Relaxed structures from a DFT study of O2 on Te's site in free-standing monolayer 2H-MoTe2

They can include metastable forms and reference structures, such as a clean host or a free molecule. Learned potentials proposed many of the starting structures, and made any amorphous part.

A slab (Mo36O2Te71, charge -2), relaxed in r2SCAN+rVV10:
109
Lattice="21.2375 0 0 -10.6187 18.3922 0 0 0 20" pbc="T T F"
Te -0.005 1.969 7.961
Te -0.003 8.182 8.35
Te 7.068 2.042 8.435
Te 10.616 2.04 8.433
Te 14.164 2.042 8.436
Te 3.534 2.062 8.352
Te 17.697 2.062 8.353
Te -1.853 5.115 8.352
Te 1.847 5.113 8.351
Te 5.334 5.113 8.394
Te 8.853 5.103 8.438
Te 12.379 5.103 8.439
Te 15.898 5.113 8.396
Te -3.541 8.17 8.433
Te 3.534 8.168 8.433
Te 7.075 8.175 8.44
Te 10.616 8.175 8.44
Te 14.156 8.175 8.441
Te -5.311 11.239 8.42
Te -1.77 11.235 8.431
Te 1.764 11.236 8.43
Te 5.305 11.238 8.42
Te 8.841 11.239 8.432
Te 12.39 11.239 8.432
Te -7.077 14.303 8.41
Te -3.537 14.3 8.428
Te -0.003 14.303 8.417
Te 3.531 14.299 8.429
Te 7.071 14.302 8.411
Te 10.615 14.295 8.391
Te -8.848 17.374 8.373
Te -5.297 17.363 8.377
Te -1.768 17.367 8.427
Te 1.763 17.367 8.428
Te 5.292 17.363 8.38
Te 8.841 17.373 8.371
Mo 3.572 0.033 10.146
Mo 17.663 0.033 10.147
Mo -0.005 0.168 10.056
Mo -1.643 2.922 10.09
Mo 1.634 2.92 10.089
O -0.004 4.105 10.131
Mo 5.271 3.09 10.194
Mo 8.847 3.058 10.225
Mo 12.385 3.058 10.226
Mo 15.96 3.089 10.195
Mo 3.586 6.103 10.198
Mo 7.078 6.12 10.223
Mo 10.615 6.13 10.232
Mo 14.153 6.12 10.224
Mo 17.645 6.106 10.199
Mo -0.002 6.206 10.174
Mo -5.305 9.211 10.222
Mo -1.732 9.176 10.208
Mo 1.725 9.177 10.208
Mo 5.299 9.21 10.221
Mo 8.847 9.2 10.228
Mo 12.384 9.2 10.229
Mo -7.072 12.268 10.216
Mo -3.55 12.251 10.218
Mo -0.003 12.271 10.217
Mo 3.544 12.251 10.218
Mo 7.065 12.267 10.216
Mo 10.616 12.271 10.21
Mo -5.317 15.342 10.2
Mo -1.762 15.321 10.217
Mo 1.756 15.32 10.217
Mo 5.311 15.341 10.201
Mo 8.858 15.322 10.177
Mo 12.373 15.321 10.176
Mo -3.56 18.368 10.205
Mo -0.003 18.39 10.222
Mo 3.554 18.368 10.207
O -0.004 1.909 10.975
Te 3.42 2.051 11.945
Te 17.812 2.051 11.946
Te -8.916 17.466 11.892
Te 8.91 17.465 11.895
Te 7.034 2.037 11.985
Te 10.615 2.036 12.019
Te 14.197 2.036 11.986
Te -1.804 5.056 11.992
Te 1.798 5.055 11.992
Te 5.306 5.095 12.018
Te 8.842 5.099 12.019
Te 12.388 5.099 12.019
Te 15.925 5.095 12.019
Te -3.525 8.147 11.99
Te -0.003 8.145 12.039
Te 3.519 8.146 11.988
Te 7.067 8.173 12.011
Te 10.615 8.178 12.021
Te 14.164 8.174 12.012
Te -5.312 11.245 12.019
Te -1.769 11.225 11.999
Te 1.763 11.225 12
Te 5.306 11.244 12.019
Te 8.845 11.256 12.007
Te 12.386 11.256 12.007
Te -7.1 14.338 11.988
Te -3.552 14.311 11.995
Te -0.003 14.303 12.018
Te 3.546 14.31 11.996
Te 7.094 14.337 11.989
Te 10.616 14.334 11.987
Te -5.35 17.388 11.991
Te -1.785 17.37 12.004
Te 1.779 17.369 12.004
Te 5.345 17.388 11.991

A slab (Mo36O2Te71, charge -2), relaxed in r2SCAN+rVV10:
109
Lattice="21.2375 0 0 -10.6187 18.3922 0 0 0 20" pbc="T T F"
Te 0 1.856 7.907
Te 3.521 2.071 8.447
Te 17.715 2.071 8.447
Te 5.366 5.117 8.438
Te 15.87 5.118 8.438
Te -1.919 5.154 8.373
Te 1.917 5.155 8.372
Te -0.001 8.193 8.383
Te 10.618 14.282 8.439
Te -8.84 17.337 8.4
Te 8.839 17.337 8.4
Te -5.284 17.356 8.416
Te 5.283 17.356 8.415
Te 7.089 2.04 8.471
Te 10.618 2.032 8.483
Te 14.147 2.04 8.47
Te 8.866 5.093 8.501
Te 12.37 5.093 8.501
Te -3.559 8.197 8.452
Te 3.558 8.196 8.451
Te 7.087 8.172 8.51
Te 10.618 8.168 8.502
Te 14.15 8.172 8.509
Te -5.315 11.245 8.477
Te -1.772 11.239 8.482
Te 1.771 11.239 8.482
Te 5.314 11.245 8.476
Te 8.848 11.234 8.495
Te 12.389 11.234 8.496
Te -7.071 14.298 8.471
Te -3.533 14.3 8.477
Te -0.001 14.304 8.469
Te 3.532 14.3 8.477
Te 7.07 14.298 8.471
Te -1.769 17.368 8.487
Te 1.768 17.368 8.488
Mo -1.401 2.816 10.046
Mo 1.4 2.816 10.047
Mo -0.001 0.137 10.098
O 0 4.139 10.104
Mo 5.342 3.105 10.244
Mo 15.894 3.105 10.244
Mo -0.001 6.202 10.169
Mo 3.673 6.176 10.236
Mo 17.563 6.176 10.236
Mo -1.744 9.168 10.247
Mo 1.744 9.167 10.246
Mo 8.874 15.32 10.231
Mo 12.363 15.32 10.231
Mo -7.063 18.354 10.181
Mo 7.062 18.354 10.181
Mo 10.618 0.001 10.28
Mo 8.859 3.036 10.286
Mo 12.378 3.035 10.286
Mo 7.096 6.108 10.286
Mo 10.618 6.126 10.299
Mo 14.141 6.109 10.286
Mo -5.297 9.22 10.278
Mo 5.295 9.22 10.278
Mo 8.859 9.2 10.294
Mo 12.378 9.199 10.294
Mo -7.074 12.267 10.277
Mo -3.551 12.26 10.272
Mo -0.001 12.27 10.267
Mo 3.551 12.26 10.272
Mo 7.073 12.267 10.277
Mo 10.618 12.277 10.275
Mo -5.304 15.347 10.254
Mo -1.763 15.316 10.271
Mo 1.762 15.315 10.271
Mo 5.303 15.347 10.254
Mo -3.567 18.383 10.259
Mo 3.566 18.383 10.258
O 0 1.794 11.269
Te 3.355 2.07 11.885
Te 17.881 2.07 11.885
Te -8.91 17.451 11.949
Te 8.909 17.451 11.949
Te -1.836 5.052 11.971
Te 1.835 5.05 11.97
Te -1.766 11.216 12.044
Te 1.765 11.216 12.043
Te -7.095 14.34 12.04
Te 7.094 14.34 12.04
Te -5.353 17.392 12.047
Te 5.352 17.392 12.047
Te 7.044 2.033 12.059
Te 10.618 2.024 12.089
Te 14.193 2.033 12.059
Te 5.319 5.097 12.078
Te 8.852 5.085 12.083
Te 12.384 5.084 12.083
Te 15.917 5.097 12.078
Te -0.001 8.113 12.056
Te -3.527 8.163 12.058
Te 3.526 8.163 12.058
Te 7.069 8.171 12.066
Te 10.618 8.172 12.093
Te 14.167 8.171 12.066
Te -5.31 11.249 12.079
Te 5.309 11.249 12.078
Te 8.849 11.255 12.073
Te 12.388 11.255 12.073
Te -3.549 14.311 12.056
Te 0 14.299 12.071
Te 3.548 14.311 12.056
Te 10.618 14.335 12.055
Te -1.789 17.369 12.054
Te 1.788 17.369 12.054

A slab (Mo36O2Te71, charge -2, net moment 2 μB), relaxed in r2SCAN+rVV10:
109
Lattice="21.2375 0 0 -10.6187 18.3922 0 0 0 20" pbc="T T F"
Te -0.001 1.899 7.946
Te -8.84 17.344 8.349
Te 8.838 17.343 8.348
Te 7.114 2.028 8.417
Te 14.12 2.027 8.414
Te 3.575 2.068 8.391
Te 17.66 2.066 8.386
Te -1.932 5.113 8.397
Te 1.929 5.112 8.398
Te 5.369 5.114 8.43
Te 15.867 5.113 8.43
Te -0.001 8.14 8.387
Te -3.56 8.215 8.41
Te 3.557 8.211 8.414
Te -5.315 11.254 8.445
Te 5.313 11.252 8.445
Te -7.071 14.303 8.427
Te -3.532 14.295 8.441
Te -0.001 14.293 8.439
Te 3.529 14.295 8.44
Te 7.069 14.302 8.426
Te 10.618 14.293 8.412
Te -5.288 17.361 8.4
Te -1.765 17.357 8.448
Te 1.762 17.357 8.447
Te 5.286 17.36 8.399
Te 10.617 2.029 8.452
Te 8.863 5.098 8.464
Te 12.372 5.098 8.463
Te 7.082 8.185 8.47
Te 10.618 8.172 8.468
Te 14.153 8.185 8.47
Te -1.768 11.223 8.457
Te 1.766 11.222 8.456
Te 8.847 11.241 8.456
Te 12.389 11.241 8.456
Mo -0.002 0.097 10.052
Mo -1.576 2.839 10.075
Mo 1.569 2.837 10.077
O -0.003 4.046 10.138
Mo -7.081 18.383 10.15
Mo 7.081 18.384 10.148
Mo 8.852 3.035 10.249
Mo 12.384 3.035 10.248
Mo 5.388 3.063 10.213
Mo 15.848 3.057 10.21
Mo -0.001 6.129 10.171
Mo 14.13 6.13 10.249
Mo 3.665 6.221 10.221
Mo 17.572 6.227 10.22
Mo -5.296 9.23 10.246
Mo -1.753 9.153 10.227
Mo 1.749 9.154 10.227
Mo 5.295 9.229 10.247
Mo -7.079 12.279 10.24
Mo -3.547 12.26 10.241
Mo 0 12.26 10.238
Mo 3.545 12.259 10.24
Mo 7.077 12.279 10.24
Mo 10.618 12.278 10.236
Mo -5.306 15.335 10.219
Mo -1.766 15.311 10.237
Mo 1.763 15.312 10.237
Mo 5.304 15.334 10.218
Mo 8.856 15.334 10.191
Mo 12.379 15.335 10.192
Mo -3.547 18.389 10.223
Mo -0.001 18.38 10.243
Mo 3.543 18.389 10.222
Mo 7.105 6.13 10.25
Mo 10.618 6.125 10.26
Mo 8.853 9.207 10.256
Mo 12.382 9.208 10.256
O -0.003 1.816 11.055
Te 3.442 2.056 11.911
Te 17.793 2.054 11.911
Te -1.878 5.039 11.948
Te 1.873 5.036 11.948
Te -8.914 17.457 11.922
Te 8.911 17.457 11.922
Te 7.074 2.02 12.043
Te 10.618 2.022 12.045
Te 14.16 2.019 12.042
Te 5.338 5.091 12.029
Te 8.853 5.09 12.045
Te 12.383 5.09 12.044
Te 15.899 5.089 12.025
Te -0.001 8.083 12.026
Te 7.072 8.183 12.036
Te 10.618 8.176 12.05
Te 14.164 8.182 12.034
Te -1.765 11.21 12.015
Te 1.763 11.21 12.016
Te -5.315 11.261 12.042
Te 5.313 11.261 12.042
Te 8.85 11.262 12.036
Te 12.386 11.262 12.036
Te -7.097 14.346 12.01
Te -3.549 14.31 12.025
Te -0.001 14.294 12.037
Te 3.547 14.31 12.024
Te 7.094 14.346 12.009
Te 10.617 14.344 12.004
Te -5.352 17.392 11.995
Te -1.784 17.361 12.023
Te 1.782 17.36 12.022
Te 5.35 17.393 11.992
Te -3.539 8.191 12.054
Te 3.536 8.189 12.053

A slab (Mo36O2Te71, charge -2, net moment 2 μB), relaxed in HSE06:
109
Lattice="21.0747 0 0 -10.5374 18.2512 0 0 0 20" pbc="T T F"
Te 0 1.88 7.955
Te -8.768 17.21 8.346
Te 8.769 17.21 8.346
Te 3.555 2.043 8.393
Te 7.073 2.004 8.396
Te 10.538 2.014 8.446
Te 14.002 2.004 8.396
Te 17.521 2.043 8.393
Te -1.917 5.071 8.412
Te 1.917 5.071 8.411
Te 5.326 5.071 8.438
Te 15.75 5.071 8.439
Te 0 8.078 8.382
Te -3.531 8.172 8.392
Te 3.532 8.172 8.392
Te -1.752 11.141 8.449
Te 1.753 11.141 8.448
Te -5.276 11.176 8.434
Te 5.277 11.176 8.434
Te 8.782 11.157 8.444
Te 12.294 11.157 8.444
Te -7.016 14.197 8.421
Te -3.502 14.187 8.43
Te 0.001 14.186 8.428
Te 3.503 14.187 8.43
Te 7.017 14.197 8.421
Te 10.538 14.184 8.405
Te -5.242 17.225 8.395
Te -1.748 17.222 8.439
Te 1.749 17.222 8.439
Te 5.243 17.226 8.395
Te 8.797 5.058 8.45
Te 12.279 5.058 8.45
Te 7.027 8.125 8.461
Te 10.538 8.108 8.461
Te 14.049 8.125 8.461
Mo 0.001 0.083 10.046
Mo -1.555 2.802 10.077
Mo 1.555 2.802 10.077
O 0 4.012 10.142
Mo -7.021 18.228 10.143
Mo 7.022 18.228 10.143
Mo 5.375 3.007 10.201
Mo 8.783 3.014 10.232
Mo 12.292 3.014 10.233
Mo 15.701 3.006 10.201
Mo 0 6.089 10.165
Mo 7.062 6.087 10.233
Mo 10.538 6.07 10.241
Mo 14.013 6.087 10.233
Mo 3.631 6.22 10.208
Mo 17.444 6.221 10.209
Mo -1.737 9.09 10.213
Mo 1.738 9.09 10.213
Mo 8.784 9.141 10.238
Mo 12.291 9.141 10.238
Mo -5.254 9.171 10.23
Mo 5.255 9.171 10.23
Mo -7.028 12.188 10.224
Mo -3.52 12.17 10.224
Mo 0.001 12.173 10.222
Mo 3.521 12.17 10.224
Mo 7.028 12.188 10.224
Mo 10.538 12.184 10.219
Mo -5.258 15.215 10.204
Mo -1.75 15.193 10.221
Mo 1.751 15.193 10.221
Mo 5.26 15.215 10.204
Mo 8.794 15.218 10.179
Mo 12.282 15.218 10.179
Mo -3.511 18.248 10.209
Mo 0.001 18.237 10.227
Mo 3.512 18.248 10.209
O 0 1.795 11.061
Te 3.435 2.029 11.897
Te 17.641 2.029 11.898
Te -1.872 5.004 11.917
Te 1.873 5.004 11.917
Te -8.84 17.316 11.908
Te 8.841 17.316 11.908
Te 7.039 1.995 12.036
Te 10.538 2.008 12.018
Te 14.037 1.995 12.036
Te 5.3 5.051 11.991
Te 8.787 5.051 12.023
Te 12.288 5.051 12.024
Te 15.775 5.051 11.991
Te 0.001 8.028 12.009
Te 7.017 8.124 12.009
Te 10.538 8.112 12.019
Te 14.058 8.124 12.009
Te -3.513 8.153 12.045
Te 3.513 8.153 12.045
Te -1.75 11.131 11.991
Te 1.751 11.131 11.991
Te -5.277 11.184 12.02
Te 5.277 11.183 12.02
Te 8.785 11.176 12.013
Te 12.291 11.176 12.013
Te -7.041 14.237 11.987
Te -3.517 14.2 12.004
Te 0.001 14.187 12.015
Te 3.519 14.199 12.004
Te 7.042 14.237 11.987
Te 10.538 14.23 11.984
Te -1.766 17.224 12.001
Te 1.766 17.224 12.001
Te -5.3 17.254 11.976
Te 5.301 17.253 11.976

A slab (Mo36O2Te71, charge -2), relaxed in HSE06:
109
Lattice="21.0747 0 0 -10.5374 18.2512 0 0 0 20" pbc="T T F"
Te 0 1.879 7.952
Te -8.77 17.208 8.342
Te 8.769 17.208 8.342
Te 3.553 2.042 8.39
Te 7.072 2.002 8.393
Te 10.537 2.012 8.445
Te 14.002 2.001 8.391
Te 17.521 2.042 8.388
Te -1.917 5.07 8.413
Te 1.918 5.07 8.414
Te 5.324 5.069 8.439
Te 8.795 5.056 8.448
Te 12.279 5.055 8.447
Te 15.751 5.068 8.437
Te 0.002 8.074 8.382
Te -3.53 8.171 8.389
Te 3.532 8.172 8.39
Te -1.751 11.137 8.448
Te 1.753 11.138 8.449
Te -5.276 11.174 8.432
Te 5.277 11.174 8.433
Te 8.781 11.154 8.441
Te 12.294 11.154 8.441
Te -7.016 14.194 8.417
Te -3.502 14.184 8.428
Te 0 14.183 8.427
Te 3.502 14.184 8.428
Te 7.016 14.194 8.418
Te 10.537 14.181 8.401
Te -5.244 17.224 8.393
Te -1.749 17.22 8.436
Te 1.748 17.219 8.436
Te 5.243 17.223 8.392
Te 7.026 8.123 8.46
Te 10.538 8.106 8.459
Te 14.05 8.123 8.458
Mo 0 0.082 10.042
Mo -1.557 2.801 10.075
Mo 1.555 2.801 10.076
O 0 4.009 10.145
Mo -7.024 18.227 10.14
Mo 7.023 18.228 10.139
Mo 5.374 3.001 10.199
Mo 8.781 3.012 10.23
Mo 12.293 3.012 10.229
Mo 15.7 3.001 10.197
Mo 0 6.087 10.166
Mo 7.063 6.085 10.231
Mo 10.537 6.067 10.238
Mo 14.012 6.084 10.23
Mo 3.631 6.224 10.209
Mo 17.445 6.223 10.207
Mo -1.737 9.086 10.213
Mo 1.739 9.087 10.214
Mo 8.784 9.139 10.236
Mo 12.292 9.139 10.235
Mo -5.253 9.169 10.228
Mo 5.255 9.17 10.229
Mo -7.028 12.186 10.22
Mo -3.52 12.168 10.222
Mo 0.001 12.17 10.221
Mo 3.521 12.168 10.223
Mo 7.029 12.186 10.221
Mo 10.538 12.181 10.215
Mo -5.259 15.213 10.201
Mo -1.751 15.191 10.219
Mo 1.751 15.191 10.219
Mo 5.26 15.212 10.201
Mo 8.793 15.216 10.175
Mo 12.282 15.216 10.175
Mo -3.511 18.246 10.207
Mo 0 18.234 10.224
Mo 3.51 18.246 10.206
O -0.001 1.791 11.059
Te 3.433 2.027 11.896
Te 17.64 2.027 11.895
Te -1.875 5.002 11.916
Te 1.875 5.002 11.916
Te -8.842 17.314 11.904
Te 8.842 17.314 11.904
Te 7.038 1.993 12.034
Te 10.537 2.006 12.014
Te 14.036 1.992 12.033
Te 5.3 5.048 11.989
Te 8.788 5.049 12.022
Te 12.288 5.049 12.021
Te 15.775 5.048 11.987
Te 0.001 8.026 12.01
Te 7.018 8.122 12.008
Te 10.538 8.11 12.016
Te 14.059 8.121 12.006
Te -3.513 8.152 12.046
Te 3.515 8.154 12.048
Te -1.75 11.129 11.99
Te 1.751 11.129 11.991
Te -5.277 11.182 12.017
Te 5.279 11.183 12.018
Te 8.786 11.174 12.01
Te 12.291 11.174 12.009
Te -7.042 14.235 11.983
Te -3.519 14.198 12.001
Te 0 14.185 12.013
Te 3.519 14.198 12.002
Te 7.042 14.236 11.984
Te 10.538 14.228 11.98
Te -1.767 17.222 11.999
Te 1.766 17.222 11.999
Te -5.302 17.252 11.972
Te 5.301 17.252 11.972

A slab (Mo36O2Te71, charge +2), relaxed in HSE06:
109
Lattice="21.0747 0 0 -10.5374 18.2512 0 0 0 20" pbc="T T F"
Te -0.01 1.997 7.992
Te 7.038 2.021 8.331
Te 17.572 2.051 8.278
Te 12.285 5.07 8.35
Te -0.007 8.081 8.33
Te 3.517 8.134 8.314
Te 12.301 11.148 8.348
Te 8.792 11.151 8.34
Te -7.016 14.191 8.347
Te -3.507 14.181 8.349
Te 3.508 14.189 8.341
Te 7.028 14.189 8.322
Te 10.543 14.182 8.323
Te -8.765 17.219 8.26
Te -5.264 17.233 8.343
Te 1.753 17.234 8.345
Te 5.266 17.237 8.327
Te 8.788 17.229 8.272
Te 10.535 2.033 8.382
Te 14.057 2.037 8.364
Te 3.493 2.061 8.415
Te -1.854 5.085 8.367
Te 1.826 5.068 8.437
Te 5.306 5.061 8.354
Te 8.79 5.066 8.372
Te 15.771 5.075 8.355
Te -3.516 8.128 8.368
Te 7.033 8.108 8.368
Te 10.543 8.109 8.373
Te 14.052 8.113 8.377
Te -1.76 11.133 8.376
Te 1.75 11.125 8.381
Te -5.274 11.155 8.359
Te 5.28 11.153 8.355
Te -0.002 14.187 8.358
Te -1.762 17.234 8.374
Mo 0.022 0.085 9.973
Mo 17.594 0.04 10.078
Mo 19.359 2.912 10.088
Mo 15.859 3.035 10.133
Mo 5.252 9.111 10.143
Mo 8.777 9.14 10.15
Mo 3.526 12.166 10.14
Mo 7.049 12.175 10.131
Mo 10.543 12.167 10.131
Mo 14.041 12.171 10.145
Mo -8.797 15.237 10.103
Mo -5.259 15.209 10.136
Mo -1.766 15.195 10.149
Mo 1.761 15.21 10.14
Mo 5.283 15.205 10.117
Mo 8.791 15.228 10.093
Mo -7.058 18.231 10.111
Mo 3.518 18.246 10.131
Mo 7.001 0.03 10.15
Mo 1.513 2.834 10.177
Mo 5.353 3.041 10.17
Mo 8.739 3.038 10.162
Mo 12.303 3.064 10.155
Mo -0.03 6.139 10.183
Mo 7.03 6.072 10.159
Mo 10.544 6.068 10.161
Mo 14.022 6.069 10.157
Mo 17.484 6.109 10.158
Mo 3.643 6.191 10.157
Mo -5.261 9.14 10.16
Mo -1.725 9.092 10.166
Mo 1.751 9.052 10.155
Mo 12.294 9.136 10.155
Mo -3.524 12.164 10.153
Mo -0.008 12.161 10.151
Mo 0.01 18.241 10.151
O -0.054 4.047 10.274
O -0.022 1.86 10.939
Te 8.851 17.318 11.835
Te 3.468 1.998 11.893
Te 10.542 2.025 11.931
Te 14.081 2.021 11.918
Te 17.632 1.999 11.935
Te -1.877 5.046 11.948
Te 15.773 5.049 11.948
Te 1.878 5.071 11.868
Te 7.028 8.122 11.934
Te 10.539 8.119 11.94
Te 14.049 8.113 11.94
Te -1.76 11.147 11.939
Te 1.762 11.137 11.917
Te -5.282 11.168 11.948
Te 5.288 11.165 11.921
Te 8.792 11.173 11.936
Te 12.289 11.168 11.941
Te -7.049 14.222 11.911
Te -3.519 14.192 11.943
Te 0.006 14.194 11.935
Te 3.53 14.202 11.922
Te 7.051 14.224 11.907
Te 10.534 14.218 11.898
Te -5.299 17.232 11.923
Te -1.765 17.232 11.928
Te 1.774 17.233 11.936
Te 5.312 17.247 11.889
Te -8.863 17.296 11.874
Te 7.039 2.004 11.992
Te 5.297 5.056 11.978
Te 8.79 5.064 11.954
Te 12.29 5.064 11.968
Te -3.518 8.121 11.958
Te 0 8.102 12.008
Te 3.532 8.155 11.984

A slab (Mo36O2Te71, charge +2), relaxed in HSE06:
109
Lattice="21.0747 0 0 -10.5374 18.2512 0 0 0 20" pbc="T T F"
Te -0.046 2.016 7.87
Te 14.029 2.031 8.231
Te 17.523 2.031 8.151
Te 1.751 5.042 8.193
Te -1.777 5.066 8.174
Te 15.779 5.08 8.207
Te -3.53 8.118 8.224
Te -0.014 8.112 8.213
Te 14.038 8.123 8.249
Te 5.242 17.231 8.22
Te 8.77 17.223 8.203
Te 7.049 2.018 8.313
Te 10.527 2.037 8.292
Te 5.313 5.073 8.265
Te 8.786 5.073 8.302
Te 12.283 5.077 8.253
Te 3.512 8.064 8.298
Te 7.033 8.129 8.269
Te 10.537 8.122 8.267
Te 1.747 11.143 8.258
Te 5.265 11.147 8.271
Te -5.287 11.165 8.267
Te -1.773 11.157 8.258
Te 8.78 11.165 8.269
Te 12.291 11.167 8.27
Te -7.042 14.222 8.284
Te -3.549 14.218 8.3
Te -0.024 14.199 8.276
Te 3.498 14.189 8.264
Te 7.03 14.2 8.262
Te 10.552 14.208 8.27
Te -1.792 17.246 8.319
Te 1.727 17.24 8.268
Te 3.531 2.121 8.44
Te -8.78 17.306 8.369
Te -5.351 17.311 8.398
Mo -0.093 0.178 9.942
Mo -1.67 2.933 9.861
Mo 1.399 2.973 9.941
Mo 14.049 0.011 10.028
Mo 17.567 0.024 9.972
Mo 15.819 3.049 9.99
Mo 12.31 3.055 10.05
Mo -0.002 6.051 9.973
Mo 14.049 6.086 10.029
Mo 17.552 6.062 9.986
Mo -1.766 9.098 10.022
Mo 1.72 9.098 10.037
Mo 15.802 9.119 10.037
Mo 5.268 15.224 10.036
Mo 8.798 15.246 10.043
Mo 7.006 0.003 10.14
Mo 10.528 0.006 10.081
Mo 8.786 3.047 10.102
Mo 5.397 3.128 10.135
Mo 3.516 5.976 10.059
Mo 7.025 6.118 10.077
Mo 10.552 6.098 10.064
Mo 5.276 9.117 10.062
Mo 8.785 9.139 10.062
Mo 12.294 9.135 10.053
Mo -3.529 12.162 10.058
Mo -0.01 12.157 10.05
Mo 3.503 12.155 10.052
Mo 7.024 12.178 10.057
Mo 10.533 12.182 10.06
Mo 14.036 12.187 10.068
Mo -5.315 15.212 10.108
Mo -1.774 15.207 10.085
Mo 1.745 15.211 10.056
Mo 12.281 15.219 10.092
Mo 3.481 0.087 10.297
O -0.157 2.022 10.839
O 2.299 1.799 11.262
Te 17.647 2.054 11.741
Te -1.74 4.946 11.714
Te 14.095 2.039 11.814
Te 1.68 4.942 11.778
Te 12.319 5.08 11.843
Te 15.821 5.059 11.797
Te -3.511 8.066 11.807
Te -0.027 8.051 11.806
Te 3.478 8.068 11.811
Te 14.056 8.105 11.831
Te -5.278 11.135 11.841
Te -1.764 11.119 11.827
Te 1.743 11.126 11.835
Te 5.26 11.155 11.846
Te 3.516 14.198 11.832
Te 7.028 14.229 11.83
Te 1.776 17.241 11.842
Te 5.292 17.269 11.801
Te 8.781 17.341 11.794
Te 10.587 2.04 11.862
Te 8.804 5.109 11.862
Te 5.296 5.159 11.906
Te 7.034 8.148 11.867
Te 10.548 8.129 11.852
Te 8.777 11.17 11.852
Te 12.284 11.155 11.85
Te -7.062 14.183 11.896
Te -3.522 14.168 11.868
Te 0.003 14.176 11.851
Te 10.509 14.203 11.86
Te -1.735 17.215 11.89
Te -8.959 17.279 11.866
Te 7.14 2.008 11.965
Te -5.259 17.159 11.956
Te 4.044 2.034 12.13

A slab (Mo36O2Te71, charge +1, net moment 1 μB), relaxed in HSE06:
109
Lattice="21.0747 0 0 -10.5374 18.2512 0 0 0 20" pbc="T T F"
Te 0.002 1.987 8
Te 3.495 2.049 8.329
Te 17.582 2.049 8.329
Te -0.001 8.104 8.324
Te 10.537 14.183 8.347
Te -8.783 17.228 8.298
Te 8.782 17.229 8.299
Te 7.017 2.033 8.39
Te 10.537 2.032 8.396
Te 14.057 2.034 8.389
Te -1.845 5.069 8.382
Te 1.842 5.071 8.38
Te 5.304 5.069 8.376
Te 8.79 5.068 8.392
Te 12.282 5.069 8.391
Te 15.769 5.07 8.376
Te -3.521 8.122 8.375
Te 3.519 8.121 8.378
Te 7.028 8.109 8.4
Te 10.536 8.108 8.395
Te 14.044 8.11 8.4
Te -1.758 11.141 8.391
Te 1.757 11.141 8.39
Te 8.782 11.147 8.378
Te 12.291 11.147 8.378
Te -5.278 11.156 8.376
Te 5.276 11.155 8.376
Te -7.027 14.191 8.359
Te -3.512 14.191 8.374
Te -0.001 14.194 8.375
Te 3.511 14.192 8.374
Te 7.025 14.19 8.357
Te -5.269 17.238 8.356
Te -1.756 17.239 8.381
Te 1.756 17.239 8.381
Te 5.269 17.238 8.353
Mo 0.001 0.109 10.004
Mo 3.479 0.028 10.11
Mo 17.593 0.028 10.11
Mo -1.636 2.879 10.11
Mo 1.639 2.882 10.107
Mo -5.282 15.214 10.149
Mo 5.282 15.214 10.148
Mo 8.794 15.228 10.122
Mo 12.278 15.229 10.123
Mo 10.537 -0.001 10.173
Mo 14.066 -0.002 10.161
Mo 5.229 3.041 10.164
Mo 8.774 3.046 10.183
Mo 12.301 3.048 10.182
Mo 15.845 3.041 10.163
O 0 4.056 10.2
Mo -0.001 6.143 10.155
Mo 3.584 6.104 10.169
Mo 7.036 6.069 10.183
Mo 10.536 6.08 10.188
Mo 14.036 6.069 10.182
Mo 17.488 6.107 10.168
Mo -5.264 9.138 10.174
Mo -1.73 9.085 10.166
Mo 1.726 9.087 10.166
Mo 5.263 9.138 10.175
Mo 8.783 9.13 10.18
Mo 12.288 9.13 10.18
Mo -3.527 12.164 10.166
Mo 0 12.168 10.166
Mo 3.525 12.164 10.165
Mo 7.033 12.176 10.163
Mo 10.536 12.174 10.158
Mo 14.04 12.176 10.163
Mo -1.758 15.207 10.165
Mo 1.758 15.208 10.164
Mo -3.527 18.249 10.162
O 0 1.88 10.944
Te 3.423 2.003 11.942
Te 17.651 2.003 11.943
Te -1.834 5.045 11.918
Te 1.831 5.045 11.919
Te -1.759 11.142 11.941
Te 1.757 11.143 11.942
Te -7.052 14.226 11.934
Te -3.527 14.201 11.946
Te 3.526 14.202 11.945
Te 7.05 14.226 11.934
Te 10.536 14.222 11.926
Te -5.314 17.249 11.925
Te 5.313 17.248 11.925
Te -8.856 17.315 11.871
Te 8.854 17.315 11.869
Te 6.995 2.02 11.952
Te 10.538 2.022 11.965
Te 14.08 2.02 11.951
Te 5.285 5.048 11.976
Te 15.787 5.049 11.974
Te 8.785 5.063 11.981
Te 12.288 5.064 11.981
Te -3.513 8.122 11.965
Te -0.001 8.097 12
Te 3.51 8.121 11.963
Te 7.022 8.115 11.962
Te 10.536 8.117 11.972
Te 14.05 8.115 11.96
Te -5.282 11.168 11.96
Te 5.279 11.169 11.96
Te 8.785 11.169 11.957
Te 12.287 11.169 11.957
Te 0 14.196 11.955
Te -1.768 17.235 11.954
Te 1.769 17.236 11.952
